Relaxed structures from a DFT study of these cases:
- the reaction MoO2Cl2 → MoO2Cl* + Cl* at a full inhibitor layer of butanethiol (bound by BuSH + OH* → C4H9S* + H2O; 3.3 per nm²), less one molecule per cell, on amorphous HfO2 with 6.7 OH per nm²
- the reaction [C4H9S]* + MoO2Cl2 → Cl* + [C4H9S]MoO2Cl at a full inhibitor layer of butanethiol (bound by BuSH + OH* → C4H9S* + H2O; 3.3 per nm²), less one molecule per cell, on amorphous HfO2 with 6.7 OH per nm²
- MoO2Cl2 adsorbed on a full inhibitor layer of butanethiol (bound by BuSH + OH* → C4H9S* + H2O; 3.3 per nm²), less one molecule per cell, on amorphous HfO2 with 6.7 OH per nm²
- the reaction O-H* + MoO2Cl2 → O-MoO2Cl* + HCl at a full inhibitor layer of butanethiol (bound by BuSH + OH* → C4H9S* + H2O; 3.3 per nm²), less one molecule per cell, on amorphous HfO2 with 6.7 OH per nm²
- the reaction MoO2Cl2 → MoO2Cl* + Cl* at a full inhibitor layer of butanethiol (bound by BuSH + OH* → C4H9S* + H2O; 3.3 per nm²) on amorphous HfO2 with 6.7 OH per nm²
- the reaction [C4H9S]* + MoO2Cl2 → Cl* + [C4H9S]MoO2Cl at a full inhibitor layer of butanethiol (bound by BuSH + OH* → C4H9S* + H2O; 3.3 per nm²) on amorphous HfO2 with 6.7 OH per nm²
- MoO2Cl2 adsorbed on a full inhibitor layer of butanethiol (bound by BuSH + OH* → C4H9S* + H2O; 3.3 per nm²) on amorphous HfO2 with 6.7 OH per nm²
- the reaction O-H* + MoO2Cl2 → O-MoO2Cl* + HCl at a full inhibitor layer of butanethiol (bound by BuSH + OH* → C4H9S* + H2O; 3.3 per nm²) on amorphous HfO2 with 6.7 OH per nm²

They can include metastable forms and reference structures, such as a clean host or a free molecule. Learned potentials proposed many of the starting structures, and made any amorphous part.

A slab (C16Cl2H46Hf28MoO61S4), relaxed in r2SCAN+rVV10 with the first 49 atoms held:
158
Lattice="11.0452 0 0 -0.3012 10.8186 0 0 0 30" pbc="T T F"
H 3.936 6.808 6
O 4.147 7.473 6.655
H 0.503 1.544 7.021
H 2.618 3.776 7.005
O 1.034 0.885 7.479
O 1.971 3.436 7.627
H 6.892 8.544 7.691
O 1.544 9.102 7.87
O 9.528 8.735 8.066
Hf 3.057 7.979 8.209
H 4.377 10.627 8.22
O 2.018 6.307 8.3
O 4.565 9.685 8.312
O 6.901 8.257 8.61
Hf -0.088 9.996 8.559
O 10.165 4.413 8.75
Hf 2.333 1.742 8.914
O 4.261 1.958 8.916
Hf 1.026 4.792 8.981
H 6.879 6.044 8.958
O 9.872 0.572 9.287
O 6.962 5.309 9.578
O 7.571 2.533 9.751
Hf 8.725 8.243 9.782
O 1.72 0.124 9.932
Hf 5.617 9.168 10.042
O 1.548 3.061 10.13
Hf 8.717 4.309 10.109
O 3.958 7.954 10.117
Hf 5.618 2.347 10.356
O 9.403 6.454 10.389
O 10.53 9.066 10.431
O 5.564 0.263 10.567
Hf 8.797 1.012 10.78
O 7.66 9.826 10.836
O 0.983 5.385 10.872
O 5.046 4.194 10.951
O 6.887 7.56 10.973
O 9.74 2.813 11.216
Hf 6.206 5.764 11.69
O 1.466 8.172 11.661
Hf 0.733 10.249 11.7
Hf -0.152 6.857 11.828
Hf 0.517 3.438 11.92
O 7.726 4.499 11.956
O 4.279 2.079 12.061
O 6.846 1.814 12.203
Hf 3.387 7.977 12.179
O 5.192 9.052 12.168
O 9.966 0.18 12.251
O 1.012 1.495 12.356
O 4.172 6.151 12.36
O 10.269 5.039 12.585
O 2.805 10.18 12.591
Hf 5.138 0.318 12.685
Hf 7.371 8.706 12.748
Hf 4.019 3.967 12.789
O 9.399 8.112 12.805
O 2.037 4.143 13.199
O 6.81 6.868 13.414
Hf 7.371 3.183 13.595
O 5.771 4.39 13.59
O 6.654 10.437 13.559
O 0.422 9.904 13.708
O 0.421 6.827 13.905
Hf 10.747 1.058 13.972
O -0.067 3.123 14.179
O 8.818 1.771 14.289
O 3.017 8.088 14.293
O 4.394 0.22 14.632
O 3.782 2.869 14.575
Hf 10.273 5.111 14.558
Hf 10.132 8.616 14.744
Hf 2.231 10.068 14.741
O 8.277 4.738 14.787
O 7.902 8.697 14.93
O 6.447 1.918 15.016
O 1.518 1.175 15.076
Hf 1.879 3.243 15.109
Hf 7.876 0.24 15.18
H 4.923 7.301 15.166
Hf 7.518 6.644 15.293
Hf 1.836 6.811 15.429
O 9.568 10.531 15.355
O 3.398 5.507 15.589
O 9.546 6.818 15.582
O 0.834 4.946 15.767
O 0.913 8.628 15.803
O 5.517 7.042 15.892
Hf 4.651 1.751 16.003
H 6.359 3.614 16.843
O 5.398 3.662 16.81
O 2.917 2.827 16.91
H 8.329 3.83 16.938
Hf 4.605 5.554 17.135
S 3.149 10.49 17.21
S 6.789 0.708 17.428
H 1.342 0.732 17.597
H 10.552 2.813 17.666
H 2.55 2.679 17.787
S 7.252 5.847 17.765
C 8.225 4.303 17.92
H 10.173 5.245 17.931
Cl 2.091 6.657 17.955
H 0.852 9.019 17.976
H 4.69 8.154 18.116
C 1.997 0.134 18.237
C 9.592 4.537 18.534
O 4.834 7.272 18.494
H 6.911 9.417 18.534
H 10.035 10.581 18.539
H 7.653 3.627 18.56
C 10.349 3.22 18.669
H 9.808 8.102 18.832
C 0.959 9.744 18.78
C 6.41 10.345 18.822
H 1.251 4.123 18.946
H 2.38 0.76 19.047
H 5.349 10.134 18.977
H 9.711 2.478 19.164
C 10.612 10.057 19.314
H 5.803 3.143 19.44
C 0.601 3.397 19.437
H 1.137 2.452 19.542
S 3.991 4.684 19.51
H 9.472 4.998 19.52
H 1.556 9.27 19.561
C 9.909 8.759 19.702
H 8.407 0.248 19.93
C 7.33 0.119 20.078
H 8.912 8.929 20.109
H 6.921 1.121 20.248
C 5.435 3.805 20.229
H 10.667 10.735 20.175
O 3.805 8.853 20.262
H 4.542 1.203 20.36
H 0.414 3.774 20.446
Mo 4.035 7.17 20.373
H 6.203 4.542 20.464
H 10.488 8.216 20.453
H 3.172 2.258 20.683
C 4.084 1.844 21.127
H 7.039 9.028 21.086
C 6.763 10.066 21.302
O 5.335 6.931 21.408
C 5.032 2.992 21.451
H 5.687 10.047 21.498
Cl 2.158 6.616 21.573
H 5.949 2.591 21.899
H 3.095 0.158 22.072
H 4.583 3.652 22.201
C 3.723 1.007 22.346
H 8.6 10.528 22.357
C 7.52 10.554 22.528
H 4.619 0.61 22.829
H 7.552 0.766 22.774
H 3.187 1.607 23.085
H 7.305 9.935 23.4

A slab (C16Cl2H46Hf28MoO61S4), relaxed in r2SCAN+rVV10 with the first 49 atoms held:
158
Lattice="11.0452 0 0 -0.3012 10.8186 0 0 0 30" pbc="T T F"
H 3.936 6.808 6
O 4.147 7.473 6.655
H 0.503 1.544 7.021
H 2.618 3.776 7.005
O 1.034 0.885 7.479
O 1.971 3.436 7.627
H 6.892 8.544 7.691
O 1.544 9.102 7.87
O 9.528 8.735 8.066
Hf 3.057 7.979 8.209
H 4.377 10.627 8.22
O 2.018 6.307 8.3
O 4.565 9.685 8.312
O 6.901 8.257 8.61
Hf -0.088 9.996 8.559
O 10.165 4.413 8.75
Hf 2.333 1.742 8.914
O 4.261 1.958 8.916
Hf 1.026 4.792 8.981
H 6.879 6.044 8.958
O 9.872 0.572 9.287
O 6.962 5.309 9.578
O 7.571 2.533 9.751
Hf 8.725 8.243 9.782
O 1.72 0.124 9.932
Hf 5.617 9.168 10.042
O 1.548 3.061 10.13
Hf 8.717 4.309 10.109
O 3.958 7.954 10.117
Hf 5.618 2.347 10.356
O 9.403 6.454 10.389
O 10.53 9.066 10.431
O 5.564 0.263 10.567
Hf 8.797 1.012 10.78
O 7.66 9.826 10.836
O 0.983 5.385 10.872
O 5.046 4.194 10.951
O 6.887 7.56 10.973
O 9.74 2.813 11.216
Hf 6.206 5.764 11.69
O 1.466 8.172 11.661
Hf 0.733 10.249 11.7
Hf -0.152 6.857 11.828
Hf 0.517 3.438 11.92
O 7.726 4.499 11.956
O 4.279 2.079 12.061
O 6.846 1.814 12.203
Hf 3.387 7.977 12.179
O 5.192 9.052 12.168
O 9.97 0.181 12.25
O 1.015 1.495 12.356
O 4.172 6.151 12.358
O 10.271 5.039 12.585
O 2.805 10.178 12.591
Hf 5.136 0.315 12.682
Hf 7.372 8.704 12.75
Hf 4.021 3.967 12.791
O 9.399 8.113 12.807
O 2.04 4.143 13.199
O 6.809 6.867 13.414
Hf 7.374 3.186 13.59
O 5.772 4.392 13.591
O 6.654 10.438 13.555
O 0.424 9.902 13.709
O 0.418 6.828 13.91
Hf 10.753 1.06 13.974
O -0.059 3.124 14.179
O 8.825 1.782 14.283
O 3.014 8.084 14.294
O 4.398 0.214 14.63
O 3.786 2.861 14.576
Hf 10.272 5.113 14.56
Hf 2.23 10.063 14.743
O 8.277 4.738 14.785
Hf 10.132 8.616 14.751
O 7.898 8.693 14.933
O 6.452 1.931 15.015
O 1.522 1.176 15.082
Hf 1.884 3.25 15.113
Hf 7.877 0.253 15.169
H 4.914 7.286 15.169
Hf 7.514 6.64 15.294
O 9.567 10.533 15.348
Hf 1.834 6.809 15.434
O 3.387 5.48 15.576
O 9.542 6.817 15.583
O 0.826 4.944 15.772
O 0.912 8.63 15.818
O 5.505 7.022 15.895
Hf 4.659 1.746 15.996
O 5.386 3.647 16.824
H 6.349 3.632 16.825
O 2.922 2.824 16.921
H 8.345 3.819 16.928
Hf 4.584 5.544 17.137
S 3.183 10.472 17.192
S 6.816 0.649 17.43
H 1.344 0.621 17.705
H 10.519 2.757 17.714
H 2.521 2.61 17.769
S 7.252 5.826 17.759
C 8.224 4.279 17.915
Cl 2.134 6.642 17.936
H 6.656 9.112 17.897
H 10.174 5.212 17.955
H 4.597 8.125 18.192
C 2.104 0.112 18.306
H 0.766 9.063 18.3
H 7.642 3.595 18.537
O 4.845 7.244 18.516
C 6.451 9.989 18.513
C 9.582 4.51 18.552
C 10.334 3.192 18.709
H 1.257 4.073 18.922
H 5.419 9.936 18.864
H 2.521 0.818 19.03
C 1.224 9.733 19.031
H 9.699 2.468 19.235
H 8.431 10.197 19.327
H 5.684 2.962 19.419
C 0.6 3.379 19.453
H 9.445 4.976 19.534
H 2.035 9.18 19.509
H 1.122 2.429 19.591
S 4.062 4.699 19.56
H 10.45 10.722 19.627
C 7.406 10.072 19.69
H 10.165 8.249 20.036
H 7.345 1.321 20.139
C 0.202 10.126 20.088
C 5.444 3.674 20.216
H 7.373 9.103 20.205
H 4.329 1.207 20.426
H 0.433 3.802 20.447
H 6.303 4.324 20.379
Mo 4.529 7.08 20.523
O 4.213 8.754 20.509
C 7.347 0.361 20.669
C 10.669 8.89 20.766
H 0.675 10.777 20.835
H 3.063 2.332 20.909
H 6.321 0.192 21.012
C 3.991 1.857 21.245
O 6.059 6.854 21.178
H 0.42 8.302 21.228
C 5.043 2.934 21.481
H 9.946 9.147 21.54
H 9.312 0.639 21.551
C 8.285 0.439 21.865
H 5.949 2.468 21.887
H 4.694 3.646 22.236
Cl 3.036 6.464 22.158
H 2.982 0.238 22.287
H 7.982 10.319 22.423
C 3.723 1.014 22.484
H 7.988 1.233 22.554
H 4.635 0.516 22.823
H 3.355 1.634 23.305

A slab (C16H46Hf28O59S4), relaxed in r2SCAN+rVV10 with the first 49 atoms held:
153
Lattice="11.0452 0 0 -0.3012 10.8186 0 0 0 30" pbc="T T F"
H 3.936 6.808 6
O 4.147 7.473 6.655
H 0.503 1.544 7.021
H 2.618 3.776 7.005
O 1.034 0.885 7.479
O 1.971 3.436 7.627
H 6.892 8.544 7.691
O 1.544 9.102 7.87
O 9.528 8.735 8.066
Hf 3.057 7.979 8.209
H 4.377 10.627 8.22
O 2.018 6.307 8.3
O 4.565 9.685 8.312
O 6.901 8.257 8.61
Hf -0.088 9.996 8.559
O 10.165 4.413 8.75
Hf 2.333 1.742 8.914
O 4.261 1.958 8.916
Hf 1.026 4.792 8.981
H 6.879 6.044 8.958
O 9.872 0.572 9.287
O 6.962 5.309 9.578
O 7.571 2.533 9.751
Hf 8.725 8.243 9.782
O 1.72 0.124 9.932
Hf 5.617 9.168 10.042
O 1.548 3.061 10.13
Hf 8.717 4.309 10.109
O 3.958 7.954 10.117
Hf 5.618 2.347 10.356
O 9.403 6.454 10.389
O 10.53 9.066 10.431
O 5.564 0.263 10.567
Hf 8.797 1.012 10.78
O 7.66 9.826 10.836
O 0.983 5.385 10.872
O 5.046 4.194 10.951
O 6.887 7.56 10.973
O 9.74 2.813 11.216
Hf 6.206 5.764 11.69
O 1.466 8.172 11.661
Hf 0.733 10.249 11.7
Hf -0.152 6.857 11.828
Hf 0.517 3.438 11.92
O 7.726 4.499 11.956
O 4.279 2.079 12.061
O 6.846 1.814 12.203
Hf 3.387 7.977 12.179
O 5.192 9.052 12.168
O 9.965 0.189 12.263
O 1.004 1.499 12.36
O 4.178 6.151 12.358
O 10.278 5.03 12.606
O 2.801 10.186 12.591
Hf 5.128 0.315 12.682
Hf 7.376 8.717 12.736
Hf 4.022 3.962 12.802
O 9.396 8.117 12.797
O 2.038 4.135 13.185
O 6.82 6.871 13.398
O 6.658 10.449 13.544
Hf 7.379 3.183 13.595
O 5.774 4.391 13.614
O 0.424 9.897 13.711
O 0.399 6.842 13.904
Hf 10.775 1.072 13.994
O 8.836 1.795 14.288
O -0.029 3.14 14.258
O 3.043 8.066 14.267
O 3.784 2.766 14.53
O 4.42 0.149 14.647
Hf 10.281 5.124 14.588
Hf 10.132 8.612 14.739
Hf 2.222 10.082 14.746
O 8.279 4.743 14.811
O 7.898 8.706 14.915
O 6.456 1.926 15.041
O 1.57 1.161 15.06
Hf 1.929 3.316 15.141
Hf 7.877 0.256 15.159
H 4.894 7.544 15.191
Hf 7.508 6.662 15.267
O 3.303 5.218 15.417
Hf 1.89 6.817 15.405
O 9.574 10.535 15.353
O 9.522 6.832 15.597
O 5.483 7.104 15.832
O 0.916 8.593 15.816
O 0.82 5.02 15.85
Hf 4.623 1.704 15.993
H 6.297 3.585 16.709
O 5.336 3.607 16.796
O 2.861 2.691 16.941
Hf 4.539 5.548 16.911
H 8.103 3.864 17.098
O 3.008 7.063 17.167
S 3.088 10.431 17.229
S 6.759 0.507 17.428
H 1.223 0.59 17.502
H 3.073 7.932 17.593
H 2.954 3.289 17.712
S 7.073 5.95 17.737
H 5.606 9.1 17.713
H 10.206 2.792 17.889
C 7.972 4.385 18.053
H 9.947 5.252 18.075
H 0.787 8.917 18.082
C 1.897 0.077 18.191
H 7.253 9.253 18.345
C 6.269 9.729 18.309
H 10.001 10.548 18.604
H 7.339 3.772 18.697
C 9.332 4.588 18.693
C 0.914 9.699 18.834
H 2.223 0.804 18.937
C 10.033 3.244 18.876
H 5.168 3.11 19.147
H 0.986 4.055 19.093
H 9.662 8.122 19.114
S 3.621 4.975 19.166
H 9.365 2.555 19.406
C 10.586 10.065 19.396
C 0.305 3.385 19.619
H 1.548 9.284 19.628
H 4.793 10.534 19.63
H 0.804 2.421 19.731
H 9.21 5.083 19.663
H 4.684 8.035 19.749
C 5.705 9.93 19.703
C 4.667 3.673 19.935
C 9.835 8.845 19.917
H 10.693 10.809 20.194
H 8.863 9.119 20.334
H 6.416 10.503 20.309
H 3.981 2.991 20.448
H 6.269 5.017 20.43
C 5.378 8.604 20.381
H 6.283 7.991 20.452
H 0.148 3.799 20.618
H 10.402 8.336 20.7
C 5.674 4.241 20.926
H 6.369 3.438 21.209
H 3.853 9.405 21.693
C 4.764 8.804 21.759
H 4.292 5.566 21.884
C 5.036 4.82 22.181
H 4.502 7.852 22.222
H 5.455 9.323 22.428
H 6.586 6.267 22.629
H 4.486 4.027 22.7
C 6.058 5.445 23.119
H 6.807 4.712 23.431
H 5.587 5.844 24.019

A slab (C16H46Hf28O59S4), relaxed in r2SCAN+rVV10 with the first 49 atoms held:
153
Lattice="11.0452 0 0 -0.3012 10.8186 0 0 0 30" pbc="T T F"
H 3.936 6.808 6
O 4.147 7.473 6.655
H 0.503 1.544 7.021
H 2.618 3.776 7.005
O 1.034 0.885 7.479
O 1.971 3.436 7.627
H 6.892 8.544 7.691
O 1.544 9.102 7.87
O 9.528 8.735 8.066
Hf 3.057 7.979 8.209
H 4.377 10.627 8.22
O 2.018 6.307 8.3
O 4.565 9.685 8.312
O 6.901 8.257 8.61
Hf -0.088 9.996 8.559
O 10.165 4.413 8.75
Hf 2.333 1.742 8.914
O 4.261 1.958 8.916
Hf 1.026 4.792 8.981
H 6.879 6.044 8.958
O 9.872 0.572 9.287
O 6.962 5.309 9.578
O 7.571 2.533 9.751
Hf 8.725 8.243 9.782
O 1.72 0.124 9.932
Hf 5.617 9.168 10.042
O 1.548 3.061 10.13
Hf 8.717 4.309 10.109
O 3.958 7.954 10.117
Hf 5.618 2.347 10.356
O 9.403 6.454 10.389
O 10.53 9.066 10.431
O 5.564 0.263 10.567
Hf 8.797 1.012 10.78
O 7.66 9.826 10.836
O 0.983 5.385 10.872
O 5.046 4.194 10.951
O 6.887 7.56 10.973
O 9.74 2.813 11.216
Hf 6.206 5.764 11.69
O 1.466 8.172 11.661
Hf 0.733 10.249 11.7
Hf -0.152 6.857 11.828
Hf 0.517 3.438 11.92
O 7.726 4.499 11.956
O 4.279 2.079 12.061
O 6.846 1.814 12.203
Hf 3.387 7.977 12.179
O 5.192 9.052 12.168
O 9.963 0.188 12.263
O 1.003 1.498 12.357
O 4.177 6.15 12.358
O 10.279 5.032 12.604
O 2.8 10.185 12.589
Hf 5.132 0.316 12.68
Hf 7.377 8.715 12.738
Hf 4.023 3.962 12.803
O 9.394 8.115 12.801
O 2.039 4.131 13.185
O 6.816 6.871 13.4
O 6.66 10.449 13.544
Hf 7.377 3.184 13.599
O 5.773 4.391 13.615
O 0.421 9.892 13.71
O 0.401 6.846 13.903
Hf 10.771 1.07 13.991
O 8.834 1.796 14.292
O -0.031 3.139 14.254
O 3.043 8.065 14.264
O 3.787 2.767 14.533
O 4.42 0.151 14.641
Hf 10.284 5.125 14.584
Hf 10.133 8.612 14.745
Hf 2.224 10.081 14.738
O 8.282 4.743 14.809
O 7.895 8.704 14.919
O 6.455 1.928 15.046
O 1.568 1.158 15.052
Hf 1.925 3.307 15.141
Hf 7.873 0.255 15.161
H 4.898 7.524 15.206
Hf 7.508 6.657 15.268
O 3.309 5.206 15.429
Hf 1.893 6.822 15.407
O 9.572 10.536 15.353
O 9.523 6.83 15.596
O 0.83 5.026 15.835
O 5.487 7.081 15.845
O 0.914 8.59 15.828
Hf 4.619 1.702 15.994
O 5.328 3.586 16.842
H 6.292 3.564 16.816
O 2.847 2.663 16.939
Hf 4.53 5.529 16.923
H 8.077 3.82 17.102
O 3.031 7.075 17.156
S 3.101 10.4 17.2
H 10.362 3.04 17.335
S 6.741 0.484 17.427
H 1.073 0.073 17.507
H 3.135 7.966 17.532
H 2.93 3.282 17.697
H 9.922 5.469 17.704
S 7.089 5.932 17.741
H 5.525 9.099 17.665
C 8.079 4.412 18.025
H 7.2 9.174 18.229
C 1.591 10.683 18.197
C 10.4 3.467 18.35
C 6.234 9.681 18.257
H 9.74 10.235 18.256
C 9.524 4.719 18.393
H 1.245 8.58 18.442
H 0.394 3.768 18.514
H 9.785 8.486 18.508
H 2.063 0.762 18.795
H 7.575 3.84 18.806
C 9.804 9.455 19.019
S 3.49 4.931 19.136
C 1.309 9.47 19.074
H 9.005 1.992 19.151
H 4.943 2.987 19.157
H 10.699 1.564 19.333
C 9.999 2.399 19.358
H 9.56 5.166 19.392
H 8.905 9.525 19.636
H 4.751 7.921 19.737
C 5.739 9.837 19.683
H 4.814 10.428 19.678
H 2.157 9.321 19.752
C 4.501 3.619 19.93
C 0.013 9.584 19.875
H 6.193 4.896 20.269
H 6.404 7.887 20.305
C 5.483 8.481 20.332
H 6.471 10.408 20.267
H 9.996 2.805 20.373
H -0.002 10.533 20.424
H 3.809 3.003 20.509
H 6.893 2.486 20.567
H 0.008 8.796 20.634
C 5.588 4.177 20.833
C 6.484 3.078 21.396
H 8.231 4.33 21.657
H 5.131 4.745 21.65
C 4.983 8.6 21.764
H 4.052 9.171 21.81
H 5.882 2.381 21.991
C 7.62 3.637 22.241
H 4.792 7.618 22.197
H 5.714 9.11 22.395
H 8.275 2.848 22.613
H 7.234 4.186 23.103

A slab (C16Cl2H46Hf28MoO61S4), relaxed in r2SCAN+rVV10 with the first 49 atoms held:
158
Lattice="11.0452 0 0 -0.3012 10.8186 0 0 0 30" pbc="T T F"
H 3.936 6.808 6
O 4.147 7.473 6.655
H 0.503 1.544 7.021
H 2.618 3.776 7.005
O 1.034 0.885 7.479
O 1.971 3.436 7.627
H 6.892 8.544 7.691
O 1.544 9.102 7.87
O 9.528 8.735 8.066
Hf 3.057 7.979 8.209
H 4.377 10.627 8.22
O 2.018 6.307 8.3
O 4.565 9.685 8.312
O 6.901 8.257 8.61
Hf -0.088 9.996 8.559
O 10.165 4.413 8.75
Hf 2.333 1.742 8.914
O 4.261 1.958 8.916
Hf 1.026 4.792 8.981
H 6.879 6.044 8.958
O 9.872 0.572 9.287
O 6.962 5.309 9.578
O 7.571 2.533 9.751
Hf 8.725 8.243 9.782
O 1.72 0.124 9.932
Hf 5.617 9.168 10.042
O 1.548 3.061 10.13
Hf 8.717 4.309 10.109
O 3.958 7.954 10.117
Hf 5.618 2.347 10.356
O 9.403 6.454 10.389
O 10.53 9.066 10.431
O 5.564 0.263 10.567
Hf 8.797 1.012 10.78
O 7.66 9.826 10.836
O 0.983 5.385 10.872
O 5.046 4.194 10.951
O 6.887 7.56 10.973
O 9.74 2.813 11.216
Hf 6.206 5.764 11.69
O 1.466 8.172 11.661
Hf 0.733 10.249 11.7
Hf -0.152 6.857 11.828
Hf 0.517 3.438 11.92
O 7.726 4.499 11.956
O 4.279 2.079 12.061
O 6.846 1.814 12.203
Hf 3.387 7.977 12.179
O 5.192 9.052 12.168
O 9.973 0.183 12.252
O 1.014 1.496 12.361
O 4.171 6.15 12.352
O 10.269 5.035 12.59
O 2.802 10.178 12.595
Hf 5.136 0.318 12.685
Hf 7.368 8.709 12.748
Hf 4.025 3.972 12.798
O 9.392 8.115 12.807
O 2.037 4.151 13.179
O 6.791 6.873 13.414
Hf 7.376 3.181 13.596
O 5.778 4.391 13.596
O 6.661 10.445 13.553
O 0.427 9.895 13.715
O 0.396 6.834 13.902
Hf 10.759 1.058 13.983
O -0.051 3.13 14.196
O 8.827 1.775 14.298
O 3.056 8.071 14.284
O 3.777 2.802 14.536
O 4.413 0.174 14.637
Hf 10.265 5.118 14.567
Hf 10.135 8.601 14.747
Hf 2.235 10.062 14.747
O 8.271 4.737 14.801
O 7.885 8.694 14.934
O 6.443 1.922 15.011
O 1.529 1.17 15.078
Hf 1.898 3.281 15.096
Hf 7.876 0.242 15.18
H 4.864 7.458 15.219
Hf 7.493 6.644 15.287
O 3.38 5.296 15.429
Hf 1.888 6.777 15.388
O 9.57 10.521 15.355
O 9.515 6.818 15.588
O 0.82 4.973 15.796
O 0.933 8.582 15.809
O 5.443 7.06 15.897
Hf 4.643 1.739 15.982
O 5.278 3.659 16.8
O 2.861 2.796 16.923
H 6.237 3.65 16.893
Hf 4.486 5.596 17.041
H 8.087 3.771 17.069
S 3.161 10.484 17.208
O 2.678 6.714 17.314
S 6.795 0.708 17.437
H 1.228 0.477 17.558
H 2.338 2.334 17.586
H 10.281 2.755 17.714
S 7.123 5.901 17.729
H 10.002 5.221 17.824
C 8.04 4.341 18.005
H 1.178 8.759 18.012
H 2.552 7.317 18.056
C 1.665 10.815 18.211
H 6.668 9.264 18.257
H 10.148 10.134 18.301
C 9.45 4.576 18.516
H 10.179 7.637 18.48
C 10.19 3.254 18.691
H 7.463 3.763 18.733
H 1.154 4.078 18.679
C 6.396 10.218 18.714
C 1.095 9.525 18.783
H 2.24 0.691 19.01
H 3.934 2.339 19.03
H 5.341 10.152 18.984
C 10.662 9.637 19.135
H 9.592 2.578 19.313
C 0.52 3.45 19.312
Cl 4.631 7.438 19.253
C 10.042 8.265 19.366
H 1.014 2.488 19.468
H 9.409 5.113 19.469
S 4.393 4.585 19.591
H 8.971 8.323 19.563
H 1.682 9.2 19.647
H 8.322 10.482 19.625
C 7.271 10.514 19.92
C 4.007 2.846 19.993
H 10.524 10.281 20.011
O 1.715 6.588 20.141
H 10.517 7.749 20.203
H 7.387 0.712 20.277
H 6.057 2.33 20.322
H 0.447 3.941 20.285
H 3.038 2.822 20.491
H 7.05 8.501 20.667
C 5.099 2.219 20.843
H 4.899 1.139 20.888
Mo 3.141 6.142 20.924
C 7.008 9.525 21.054
H 5.981 9.659 21.412
O 2.71 4.863 21.946
H 9.011 9.453 21.88
H 5.427 3.844 22.211
C 7.993 9.683 22.204
C 5.211 2.771 22.256
Cl 3.799 7.743 22.421
H 7.27 2.173 22.577
H 7.991 10.705 22.59
H 4.243 2.679 22.759
H 7.748 9.014 23.03
H 6.084 0.994 23.14
C 6.294 2.063 23.057
H 6.373 2.468 24.067

A slab (C12ClH37Hf28O59S3), relaxed in r2SCAN+rVV10 with the first 49 atoms held:
140
Lattice="11.0452 0 0 -0.3012 10.8186 0 0 0 30" pbc="T T F"
H 3.936 6.808 6
O 4.147 7.473 6.655
H 0.503 1.544 7.021
H 2.618 3.776 7.005
O 1.034 0.885 7.479
O 1.971 3.436 7.627
H 6.892 8.544 7.691
O 1.544 9.102 7.87
O 9.528 8.735 8.066
Hf 3.057 7.979 8.209
H 4.377 10.627 8.22
O 2.018 6.307 8.3
O 4.565 9.685 8.312
O 6.901 8.257 8.61
Hf -0.088 9.996 8.559
O 10.165 4.413 8.75
Hf 2.333 1.742 8.914
O 4.261 1.958 8.916
Hf 1.026 4.792 8.981
H 6.879 6.044 8.958
O 9.872 0.572 9.287
O 6.962 5.309 9.578
O 7.571 2.533 9.751
Hf 8.725 8.243 9.782
O 1.72 0.124 9.932
Hf 5.617 9.168 10.042
O 1.548 3.061 10.13
Hf 8.717 4.309 10.109
O 3.958 7.954 10.117
Hf 5.618 2.347 10.356
O 9.403 6.454 10.389
O 10.53 9.066 10.431
O 5.564 0.263 10.567
Hf 8.797 1.012 10.78
O 7.66 9.826 10.836
O 0.983 5.385 10.872
O 5.046 4.194 10.951
O 6.887 7.56 10.973
O 9.74 2.813 11.216
Hf 6.206 5.764 11.69
O 1.466 8.172 11.661
Hf 0.733 10.249 11.7
Hf -0.152 6.857 11.828
Hf 0.517 3.438 11.92
O 7.726 4.499 11.956
O 4.279 2.079 12.061
O 6.846 1.814 12.203
Hf 3.387 7.977 12.179
O 5.192 9.052 12.168
O 9.974 0.189 12.257
O 1.01 1.502 12.363
O 4.179 6.151 12.359
O 10.276 5.034 12.607
O 2.803 10.188 12.594
Hf 5.129 0.315 12.685
Hf 7.373 8.709 12.739
Hf 4.031 3.963 12.805
O 9.396 8.12 12.801
O 2.042 4.133 13.179
O 6.814 6.866 13.401
O 6.664 10.445 13.532
Hf 7.392 3.178 13.586
O 5.783 4.38 13.608
O 0.431 9.903 13.716
O 0.394 6.845 13.908
Hf 10.776 1.072 13.993
O -0.031 3.147 14.241
O 8.844 1.789 14.289
O 3.04 8.075 14.269
O 3.787 2.771 14.54
Hf 10.27 5.129 14.59
O 4.423 0.149 14.654
Hf 10.131 8.607 14.742
O 8.271 4.735 14.832
Hf 2.225 10.087 14.755
O 7.882 8.699 14.922
O 6.466 1.901 15.005
O 1.556 1.182 15.079
Hf 1.922 3.33 15.118
H 4.837 7.356 15.14
Hf 7.879 0.24 15.153
Hf 7.489 6.646 15.28
O 9.577 10.527 15.35
O 3.298 5.235 15.379
Hf 1.892 6.818 15.403
O 9.512 6.83 15.6
O 0.81 5.016 15.845
O 5.428 6.958 15.807
O 0.92 8.599 15.821
Hf 4.666 1.718 15.987
H 6.402 3.619 16.601
O 5.449 3.597 16.74
O 2.988 2.894 16.921
Hf 4.49 5.437 16.95
O 2.964 6.988 17.188
S 3.063 10.524 17.248
H 8.062 3.887 17.309
S 6.762 0.481 17.418
H 1.219 0.742 17.499
H 5.534 9.094 17.626
H 2.673 2.82 17.827
S 7.019 6.021 17.753
H 2.939 7.744 17.785
H 10.218 3.004 17.944
H 9.894 5.49 17.919
H 0.724 9.068 18.033
C 1.873 0.205 18.191
C 7.987 4.532 18.192
H 7.19 9.167 18.246
C 6.225 9.677 18.239
H 9.944 10.701 18.529
H 1.109 4.472 18.562
C 9.393 4.858 18.661
C 0.845 9.835 18.802
C 10.205 3.584 18.878
H 2.201 0.897 18.972
H 7.419 3.997 18.955
H 9.585 8.279 19.05
C 0.582 3.886 19.318
Cl 3.964 4.957 19.267
C 10.512 10.22 19.335
H 1.149 2.971 19.507
H 9.702 2.95 19.616
H 9.35 5.44 19.587
H 4.598 7.984 19.605
H 1.452 9.401 19.605
C 5.682 9.838 19.647
H 4.792 10.476 19.614
C 9.742 9.009 19.849
H 10.913 0.149 20.13
H 0.6 4.468 20.242
H 8.763 9.291 20.241
H 6.201 7.841 20.275
C 5.319 8.49 20.258
H 6.419 10.357 20.271
H 10.289 8.506 20.65
H 3.841 9.249 21.649
C 4.732 8.617 21.655
H 4.449 7.641 22.053
H 5.45 9.067 22.345
